Relaxed point defects in Zn2SiSe4 (I-42m)

Each is one defect in a periodic cell, named by the atoms that it adds and removes. Nearby atoms may have rearranged, and its site needn't be the most stable one. Unless it was free, the lattice is the bulk crystal's, which may come from another functional.

One Zn vacancy (Se32Si8Zn15, charge -2), relaxed in r2SCAN:
55
Lattice="-11.4376 0 0 0 -11.4376 0 -5.7188 -5.7188 10.2691" pbc="T T T"
Si -5.709 -11.434 0.001
Si -5.717 -5.718 0.001
Si -11.383 -11.431 0.069
Si -0.044 -5.725 0.071
Se -4.32 -10.065 1.173
Se -7.107 -7.086 1.167
Se -10.026 -4.305 1.166
Se -4.327 -4.33 1.165
Se -7.099 -1.38 1.165
Se -1.406 -1.409 1.163
Se -10.171 -10.018 1.266
Se -1.259 -7.131 1.274
Zn -8.618 -11.363 2.49
Zn -2.824 -5.797 2.492
Zn -2.777 -11.396 2.636
Zn -5.718 -8.583 2.566
Zn -8.637 -5.746 2.633
Zn -11.439 -2.865 2.561
Zn -5.714 -2.861 2.563
Se -12.895 -9.835 3.871
Se -9.979 -7.306 3.852
Se -9.944 -12.911 3.954
Se -4.236 -12.911 3.96
Se -7.172 -9.984 3.964
Se -4.267 -7.177 3.966
Se -12.928 -4.255 3.963
Se -7.188 -4.238 3.974
Si -8.575 -14.285 5.138
Si -2.858 -8.625 5.081
Si -8.58 -8.52 5.063
Si -14.29 -2.861 5.131
Se -12.909 -12.892 6.295
Se -7.19 -12.907 6.326
Se -4.277 -9.966 6.295
Se -9.938 -9.944 6.274
Se -12.936 -7.198 6.289
Se -7.17 -7.188 6.298
Se -9.965 -4.248 6.296
Se -4.238 -4.231 6.325
Zn -11.437 -8.581 7.646
Zn -11.438 -14.289 7.697
Zn -5.721 -14.296 7.748
Zn -14.338 -11.437 7.685
Zn -8.571 -11.39 7.705
Zn -5.721 -8.577 7.702
Zn -14.299 -5.748 7.713
Zn -8.546 -5.724 7.685
Se -12.826 -15.769 9.102
Se -7.087 -15.805 9.111
Se -15.785 -12.801 9.119
Se -10.036 -12.816 9.1
Se -12.813 -10.063 9.068
Se -7.098 -10.034 9.108
Se -15.772 -7.122 9.105
Se -10.062 -7.103 9.073

One Zn vacancy (Se32Si8Zn15, atomic moments summing to 1.3 μB), relaxed in r2SCAN:
55
Lattice="-11.4376 0 0 0 -11.4376 0 -5.7188 -5.7188 10.2691" pbc="T T T"
Si -5.721 -11.434 0.002
Si -0.019 -11.426 0.025
Si -11.424 -5.72 0.008
Se -10.027 -4.293 1.145
Se -4.33 -10.051 1.163
Se -7.097 -7.097 1.156
Se -4.31 -4.332 1.156
Se -7.116 -1.382 1.163
Se -1.419 -1.401 1.159
Se -10.257 -10.044 1.355
Se -1.103 -7.094 1.415
Zn -8.618 -11.409 2.517
Zn -2.815 -5.755 2.5
Zn -2.856 -11.426 2.589
Zn -5.72 -8.584 2.564
Zn -8.584 -5.716 2.568
Zn -11.445 -2.861 2.559
Zn -5.71 -2.864 2.558
Se -7.208 -9.959 3.949
Se -10.004 -7.157 3.926
Se -4.218 -7.206 3.936
Se -9.964 -12.92 3.961
Se -4.264 -12.903 3.968
Se -12.875 -10.004 3.961
Se -7.173 -4.255 3.964
Se -12.914 -4.242 3.97
Si -2.86 -14.287 5.122
Si -14.267 -8.605 5.099
Si -8.598 -8.533 5.08
Si -8.576 -2.87 5.117
Se -12.905 -12.887 6.294
Se -7.196 -12.914 6.29
Se -4.234 -9.955 6.306
Se -9.964 -9.938 6.273
Se -12.905 -7.192 6.285
Se -7.184 -7.171 6.276
Se -9.974 -4.263 6.287
Se -4.243 -4.236 6.299
Zn -11.437 -14.296 7.703
Zn -5.727 -14.294 7.702
Zn -14.303 -11.438 7.71
Zn -8.593 -11.433 7.664
Zn -11.435 -8.574 7.679
Zn -5.741 -8.564 7.696
Zn -14.291 -5.728 7.685
Zn -8.565 -5.721 7.7
Se -12.847 -15.765 9.109
Se -7.121 -15.751 9.108
Se -15.76 -12.842 9.105
Se -10.015 -12.838 9.109
Se -12.808 -10.054 9.093
Se -7.106 -10.078 9.082
Se -15.783 -7.087 9.103
Se -10.052 -7.104 9.1
Si -11.418 -11.441 10.261

One Zn vacancy (Se32Si8Zn15, charge +2), loosely relaxed in r2SCAN:
55
Lattice="-11.4376 0 0 0 -11.4376 0 -5.7188 -5.7188 10.2691" pbc="T T T"
Se -9.876 -10.054 0.923
Se -4.353 -10.018 1.123
Se -7.132 -7.108 1.08
Se -4.335 -4.279 1.109
Se -7.114 -1.395 1.112
Se -1.446 -1.29 1.119
Se -10.098 -4.287 1.202
Zn -8.571 -11.46 2.507
Zn -5.793 -8.616 2.488
Zn -8.479 -5.683 2.481
Zn -5.74 -2.815 2.534
Zn -11.556 -2.73 2.538
Zn -2.964 -11.411 2.555
Se -11.175 -8.875 2.791
Zn -3.287 -5.43 2.908
Se -10.013 -12.866 3.917
Se -7.248 -9.937 3.933
Se -7.199 -4.218 3.932
Se -4.284 -12.907 3.97
Se -4.352 -7.258 3.954
Se -9.93 -7.06 3.973
Se -12.924 -4.23 3.952
Se -13.078 -10.121 4.165
Si -2.88 -14.271 5.147
Si -8.569 -8.535 5.148
Si -8.626 -2.835 5.071
Si -2.935 -8.564 5.179
Se -7.219 -12.86 6.198
Se -10.011 -4.236 6.231
Se -12.911 -12.921 6.319
Se -9.993 -9.912 6.275
Se -12.942 -7.159 6.255
Se -7.206 -7.095 6.285
Se -4.28 -4.239 6.278
Se -4.325 -9.938 6.352
Zn -5.814 -14.288 7.585
Zn -8.645 -11.468 7.596
Zn -14.252 -11.391 7.645
Zn -11.419 -14.304 7.708
Zn -11.462 -8.53 7.671
Zn -5.789 -8.477 7.667
Zn -14.318 -5.713 7.675
Zn -8.622 -5.645 7.692
Se -12.835 -15.77 9.065
Se -7.148 -15.671 9.094
Se -15.806 -12.835 9.077
Se -10.011 -12.821 9.107
Se -12.829 -10.026 9.08
Se -7.204 -10.039 9.106
Se -15.814 -7.094 9.085
Se -10.051 -7.089 9.062
Si -16.857 -11.076 9.859
Si -5.755 -17.1 10.2
Si -11.438 -11.43 10.224
Si -11.443 -5.716 10.235

One Zn vacancy (Se32Si8Zn15, charge -1, atomic moments summing to 0.6 μB), relaxed in r2SCAN:
55
Lattice="-11.4376 0 0 0 -11.4376 0 -5.7188 -5.7188 10.2691" pbc="T T T"
Si -5.718 -0.002 0.005
Si -11.419 -11.42 0.064
Si -11.456 -5.723 0.054
Se -4.329 -10.057 1.162
Se -7.105 -7.088 1.154
Se -10.027 -4.297 1.158
Se -4.319 -4.327 1.16
Se -7.108 -1.393 1.168
Se -1.405 -1.392 1.181
Se -10.14 -10.017 1.274
Se -1.228 -7.13 1.303
Zn -8.597 -11.394 2.52
Zn -2.824 -5.778 2.49
Zn -2.827 -11.401 2.626
Zn -5.716 -8.576 2.555
Zn -8.61 -5.733 2.6
Zn -11.439 -2.864 2.568
Zn -5.714 -2.868 2.568
Se -9.967 -7.301 3.836
Se -12.898 -9.877 3.887
Se -4.257 -7.176 3.95
Se -9.952 -12.913 3.964
Se -4.25 -12.912 3.968
Se -7.166 -9.977 3.961
Se -7.188 -4.251 3.973
Se -12.929 -4.249 3.963
Si -8.577 -14.297 5.136
Si -2.851 -8.597 5.082
Si -8.572 -8.544 5.079
Si -2.86 -2.861 5.135
Se -12.909 -12.896 6.298
Se -7.193 -12.912 6.316
Se -9.948 -9.948 6.275
Se -4.257 -9.941 6.301
Se -12.921 -7.186 6.285
Se -7.177 -7.181 6.291
Se -9.976 -4.264 6.288
Se -4.248 -4.24 6.318
Zn -11.442 -14.295 7.7
Zn -5.721 -14.293 7.735
Zn -14.328 -11.431 7.686
Zn -8.574 -11.407 7.693
Zn -11.435 -8.575 7.656
Zn -5.738 -8.569 7.715
Zn -14.302 -5.744 7.703
Zn -8.556 -5.722 7.693
Se -12.84 -15.772 9.108
Se -7.102 -15.781 9.115
Se -15.772 -12.809 9.113
Se -10.03 -12.825 9.1
Se -12.81 -10.061 9.069
Se -7.104 -10.052 9.111
Se -15.778 -7.105 9.12
Se -10.061 -7.102 9.083
Si -11.427 -11.434 10.262

One Zn vacancy (Se32Si8Zn15, charge +1, atomic moments summing to 2 μB), relaxed in r2SCAN:
55
Lattice="-11.4376 0 0 0 -11.4376 0 -5.7188 -5.7188 10.2691" pbc="T T T"
Si -11.438 -11.403 0.022
Si -5.718 -11.426 0.006
Si -5.7 -5.726 0.005
Se -4.329 -10.033 1.16
Se -7.101 -7.11 1.16
Se -10.049 -4.332 1.168
Se -4.302 -4.327 1.15
Se -7.118 -1.387 1.151
Se -1.402 -1.363 1.17
Se -10.147 -10.012 1.284
Se -1.229 -7.123 1.306
Zn -8.602 -11.429 2.528
Zn -2.825 -5.74 2.518
Zn -11.449 -2.856 2.548
Zn -5.71 -2.865 2.541
Zn -2.871 -11.411 2.592
Zn -5.716 -8.581 2.568
Zn -8.579 -5.733 2.583
Se -9.976 -7.254 3.886
Se -4.211 -7.208 3.949
Se -9.967 -12.923 3.958
Se -4.271 -12.9 3.956
Se -12.897 -9.959 3.958
Se -7.207 -9.958 3.955
Se -7.175 -4.257 3.959
Se -12.911 -4.238 3.967
Si -2.866 -14.28 5.109
Si -8.584 -8.56 5.136
Si -8.573 -2.866 5.116
Si -14.284 -8.597 5.152
Se -12.908 -12.871 6.273
Se -7.194 -12.901 6.28
Se -9.981 -9.955 6.291
Se -4.252 -9.965 6.329
Se -12.885 -7.186 6.295
Se -7.185 -7.168 6.303
Se -9.978 -4.276 6.267
Se -4.237 -4.238 6.294
Zn -11.436 -14.286 7.679
Zn -5.726 -14.289 7.686
Zn -14.302 -11.449 7.721
Zn -8.592 -11.438 7.676
Zn -11.43 -8.579 7.708
Zn -5.741 -8.569 7.719
Zn -14.284 -5.724 7.68
Zn -8.569 -5.7 7.709
Se -12.84 -15.755 9.099
Se -7.11 -15.736 9.109
Se -15.762 -12.855 9.109
Se -10.019 -12.843 9.108
Se -12.811 -10.063 9.105
Se -7.115 -10.076 9.097
Se -15.774 -7.077 9.107
Se -10.044 -7.092 9.108
Si -5.718 -11.45 10.265

One Zn vacancy (Se32Si8Zn15, charge +4), loosely relaxed in r2SCAN:
55
Lattice="-11.4376 0 0 0 -11.4376 0 -5.7188 -5.7188 10.2691" pbc="T T T"
Si -5.689 -5.721 0.018
Se -4.354 -9.983 1.128
Se -7.102 -7.126 1.146
Se -10.009 -4.328 1.091
Se -4.292 -4.298 1.144
Se -7.125 -1.429 1.124
Se -1.459 -7.06 1.195
Se -1.345 -1.381 1.202
Zn -2.991 -11.458 2.431
Se -11.401 -8.51 2.509
Zn -8.5 -5.659 2.474
Zn -11.342 -2.926 2.544
Zn -5.694 -8.518 2.555
Zn -5.701 -2.884 2.561
Zn -2.951 -5.568 2.706
Zn -8.159 -11.752 2.926
Se -12.862 -9.863 3.921
Se -9.968 -12.919 3.976
Se -4.234 -12.871 3.952
Se -7.195 -9.868 3.979
Se -4.259 -7.156 4.014
Se -10.083 -7.074 4.047
Se -7.179 -4.285 3.983
Se -12.853 -4.204 3.981
Si -14.243 -14.225 5.12
Si -8.588 -2.908 5.138
Si -8.649 -8.637 5.2
Si -14.303 -8.457 5.229
Se -4.218 -4.224 6.204
Se -7.199 -12.918 6.254
Se -12.846 -12.824 6.272
Se -10.049 -10.008 6.304
Se -4.161 -10.013 6.257
Se -12.846 -7.15 6.346
Se -7.278 -7.183 6.286
Se -10.028 -4.279 6.274
Zn -5.662 -14.279 7.577
Zn -8.61 -11.49 7.646
Zn -5.732 -8.668 7.585
Zn -14.253 -5.608 7.629
Zn -11.463 -14.296 7.732
Zn -8.701 -5.722 7.691
Zn -14.249 -11.49 7.762
Zn -11.431 -8.588 7.777
Se -15.748 -7.118 9.014
Se -7.113 -15.72 9.064
Se -15.746 -12.937 9.136
Se -10.008 -12.847 9.127
Se -12.818 -10.065 9.138
Se -7.111 -10.112 9.068
Se -12.895 -15.725 9.154
Se -10.049 -7.101 9.161
Si -6.053 -6.052 9.825
Si -17.074 -11.436 10.184
Si -11.467 -17.127 10.265

One Zn vacancy (Se32Si8Zn15, charge +3, atomic moments summing to 0.6 μB), loosely relaxed in r2SCAN:
55
Lattice="-11.4376 0 0 0 -11.4376 0 -5.7188 -5.7188 10.2691" pbc="T T T"
Se -9.924 -10.055 1.054
Se -4.357 -10.012 1.12
Se -7.128 -7.123 1.087
Se -4.341 -4.264 1.103
Se -7.144 -1.397 1.119
Se -1.445 -1.306 1.112
Se -10.092 -4.291 1.199
Zn -2.96 -11.416 2.526
Zn -5.787 -8.616 2.495
Zn -8.476 -5.688 2.466
Zn -5.753 -2.815 2.538
Zn -11.551 -2.747 2.536
Zn -8.534 -11.51 2.6
Se -11.356 -8.695 2.603
Zn -3.285 -5.407 2.893
Se -10.029 -12.889 3.943
Se -4.309 -7.266 3.937
Se -9.962 -7.158 3.947
Se -7.215 -4.235 3.94
Se -4.277 -12.884 3.963
Se -7.212 -9.96 3.965
Se -12.922 -4.227 3.952
Se -12.966 -10.095 4.123
Si -2.875 -14.258 5.135
Si -8.637 -2.859 5.093
Si -8.56 -8.602 5.181
Si -2.882 -8.531 5.175
Se -7.229 -12.873 6.203
Se -12.906 -12.901 6.307
Se -10.012 -9.941 6.287
Se -4.268 -9.934 6.312
Se -12.898 -7.143 6.263
Se -7.236 -7.09 6.256
Se -10.023 -4.26 6.252
Se -4.277 -4.232 6.254
Zn -5.802 -14.287 7.573
Zn -8.648 -11.49 7.616
Zn -5.755 -8.451 7.622
Zn -11.435 -14.294 7.718
Zn -14.245 -11.4 7.662
Zn -11.459 -8.537 7.703
Zn -14.309 -5.692 7.651
Zn -8.638 -5.656 7.72
Se -12.873 -15.759 9.09
Se -7.15 -15.658 9.101
Se -15.801 -12.841 9.074
Se -10.012 -12.835 9.126
Se -12.834 -10.03 9.095
Se -7.169 -10.015 9.053
Se -15.795 -7.063 9.086
Se -10.066 -7.089 9.097
Si -16.845 -11.068 9.841
Si -11.437 -11.432 10.234
Si -5.784 -5.675 10.186
Si -11.467 -5.709 10.251
